Relaxed structures from a DFT study of these cases:
- bulk polar (Pca21) Hf0.5Zr0.5O2; ordered alloy, stress-free
- bulk bcc Mo; stress-free
- a shorted capacitor of polar (Pca21) Hf0.5Zr0.5O2 (001) between Mo(110) electrodes; 8 cation planes thick, ordered alloy, bcc Mo strained to fit the film, abrupt single-domain model

They can include metastable forms, forms that only their symmetry keeps from distorting, and reference structures, such as a clean host or a free molecule. Many lattices were held, and may come from another functional. Learned potentials proposed many of the starting structures, and made any amorphous part.

A periodic stack of film and electrode (24 Hf, 55 Mo, 95 O and 24 Zr atoms), relaxed in r2SCAN+rVV10 with its third lattice vector free:
198
Lattice="5.2453 0 0 0.0046 15.1053 0 1.5096 2.9026 31.627" pbc="T T T"
O 0.864 1.509 0.596
O 3.443 5.969 0.616
O 3.447 11.027 0.692
O 3.555 0.973 0.839
O 0.872 6.534 0.806
O 0.834 11.558 0.818
O 1.456 3.897 1.026
O 4.039 8.572 1.125
O 1.412 9.027 1.121
O 4.094 3.585 1.168
O 4.046 13.596 1.189
O 1.409 14.061 1.194
Hf 0.18 2.487 2.337
Zr 2.755 4.958 2.352
Hf 0.172 7.643 2.408
Zr 2.773 10.028 2.393
Hf 0.185 12.666 2.436
Zr 2.82 14.978 2.466
O 1.915 1.555 3.163
O 4.504 5.988 3.176
O 1.906 6.607 3.185
O 4.562 0.926 3.284
O 4.525 11.053 3.262
O 1.854 11.606 3.37
O 1.144 3.901 3.604
O 1.196 8.986 3.648
O 3.776 3.611 3.666
O 3.852 8.675 3.681
O 3.849 13.654 3.77
O 1.203 14 3.767
Zr 2.457 2.571 4.928
Hf 5.061 4.893 4.883
Zr 2.503 7.59 4.892
Hf 5.128 9.993 4.951
Zr 2.477 12.689 5.023
Hf 5.086 15.012 5.028
O 0.71 6.572 5.637
O 3.301 0.862 5.706
O 0.713 1.568 5.75
O 3.375 5.947 5.708
O 3.436 11.033 5.72
O 1.437 8.911 6.114
O 4.04 3.555 6.21
O 1.4 3.955 6.185
O 4.045 8.687 6.223
O 0.916 11.445 6.184
O 4.061 13.633 6.336
O 1.389 13.98 6.317
Hf 5.395 7.555 7.352
Zr 2.656 10.038 7.389
Hf 5.428 2.647 7.498
Zr 2.792 4.94 7.471
Hf 5.388 12.731 7.641
Zr 2.779 15.082 7.558
O 1.924 6.654 8.144
O 4.578 0.926 8.204
O 1.929 1.675 8.236
O 4.527 5.98 8.223
O 4.193 11.175 8.295
O 1.116 8.949 8.571
O 3.767 8.749 8.715
O 3.868 3.611 8.769
O 1.208 4.037 8.757
O 1.254 14.045 8.832
O 3.837 13.712 8.897
O 1.45 11.446 9.028
Hf 5.079 10.004 9.783
Zr 2.415 7.658 9.943
Hf 5.06 5.024 10.033
Zr 2.433 2.732 10.078
Hf 5.071 15.179 10.067
Zr 2.492 12.787 10.234
O 0.646 1.776 10.728
O 3.283 6 10.665
O 0.626 6.799 10.657
O 3.267 16.084 10.688
O 4.061 11.358 11.04
O 1.415 9.195 11.119
O 4.008 8.767 11.212
O 3.996 3.694 11.319
O 1.358 4.142 11.31
O 1.296 14.145 11.288
O 4.013 13.867 11.412
O 1.633 11.738 12.03
Zr 2.873 10.085 12.416
Hf 5.447 7.808 12.497
Hf 5.417 2.804 12.609
Zr 2.811 5.121 12.593
Hf 5.259 12.842 12.629
Zr 2.75 15.24 12.618
O 4.624 6.089 13.114
O 2.005 6.972 13.064
O 4.635 16.113 13.141
O 1.976 1.879 13.158
O 1.287 9.35 13.748
O 3.905 3.736 13.841
O 1.262 4.216 13.84
O 3.981 8.817 13.77
O 4.093 11.394 13.753
O 1.249 14.027 13.795
O 3.856 13.903 13.896
Zr 2.438 7.778 15.039
Hf 5.061 5.151 15.09
Hf 5.112 10.079 15.138
Hf 5.132 15.254 15.059
Zr 2.437 2.848 15.162
Zr 2.786 12.829 15.262
O 5.881 1.904 15.535
O 3.221 6.033 15.466
O 1.13 11.693 15.533
O 3.294 16.149 15.507
O 5.866 6.941 15.563
O 3.925 8.797 16.307
O 1.484 14.155 16.253
O 3.97 3.763 16.386
O 1.25 4.286 16.399
O 1.348 9.166 16.431
O 3.979 11.414 16.459
O 4.114 13.95 16.466
Hf 5.553 12.759 17.415
Hf 5.4 2.851 17.603
Hf 5.359 7.876 17.642
Zr 2.769 15.387 17.561
Zr 2.799 4.988 17.698
Zr 2.832 10.017 17.709
O 2.091 2.184 17.767
O 4.672 16.121 17.918
O 4.167 6.361 17.999
O 1.823 11.669 18.296
O 1.523 6.552 18.362
O 1.212 14.223 18.651
Mo 2.081 2.488 19.972
Mo 6.021 10.546 20.005
Mo 4.819 16.177 20.046
Mo 4.407 3.786 20.149
Mo 1.495 5.156 20.128
Mo 4.084 6.516 20.146
Mo 1.382 7.887 20.107
Mo 3.772 9.216 20.135
Mo 3.107 12.033 20.119
Mo 5.333 13.356 20.267
Mo 2.491 14.76 20.282
Mo 5.917 3.079 22.234
Mo 3.505 16.841 22.239
Mo 3.033 4.461 22.27
Mo 5.457 5.846 22.271
Mo 2.607 7.202 22.285
Mo 5.024 8.569 22.285
Mo 2.137 9.963 22.252
Mo 4.532 11.297 22.264
Mo 1.639 12.648 22.28
Mo 4.004 14.072 22.3
Mo 1.111 15.478 22.268
Mo 2.097 2.418 24.43
Mo 4.476 3.773 24.447
Mo 1.189 7.901 24.45
Mo 4.943 16.151 24.434
Mo 1.621 5.124 24.454
Mo 4.026 6.508 24.456
Mo 3.56 9.261 24.468
Mo 5.939 10.619 24.463
Mo 3.08 11.998 24.454
Mo 5.452 13.372 24.455
Mo 2.559 14.756 24.451
Mo 5.901 3.095 26.649
Mo 2.566 7.16 26.613
Mo 4.952 8.545 26.642
Mo 4.002 14.056 26.602
Mo 6.42 15.446 26.6
Mo 3.542 16.802 26.602
Mo 3.054 4.466 26.655
Mo 5.449 5.793 26.663
Mo 2.125 9.983 26.676
Mo 4.494 11.335 26.664
Mo 1.616 12.683 26.688
Mo 6.447 7.897 28.726
Mo 3.643 9.223 28.672
Mo 5.405 13.471 28.732
Mo 4.939 16.026 28.653
Mo 2.206 17.531 28.653
Mo 3.937 6.398 28.818
Mo 4.531 3.666 28.9
Mo 1.452 4.997 28.928
Mo 5.925 10.512 28.902
Mo 3.063 12.164 28.853
Mo 2.509 14.739 28.867
O 2.882 7.856 30.088
O 5.652 6.577 30.22
O 4.915 12.069 30.242
O 2.22 16.301 30.398
O 4.823 17.2 30.431
O 2.141 11.207 30.455
Zr 4.136 5.382 31.539
Zr 3.972 10.525 31.483
Hf 6.607 12.883 31.536
Zr 3.947 15.573 31.508
Hf 6.582 17.861 31.488
Hf 6.654 7.872 31.615
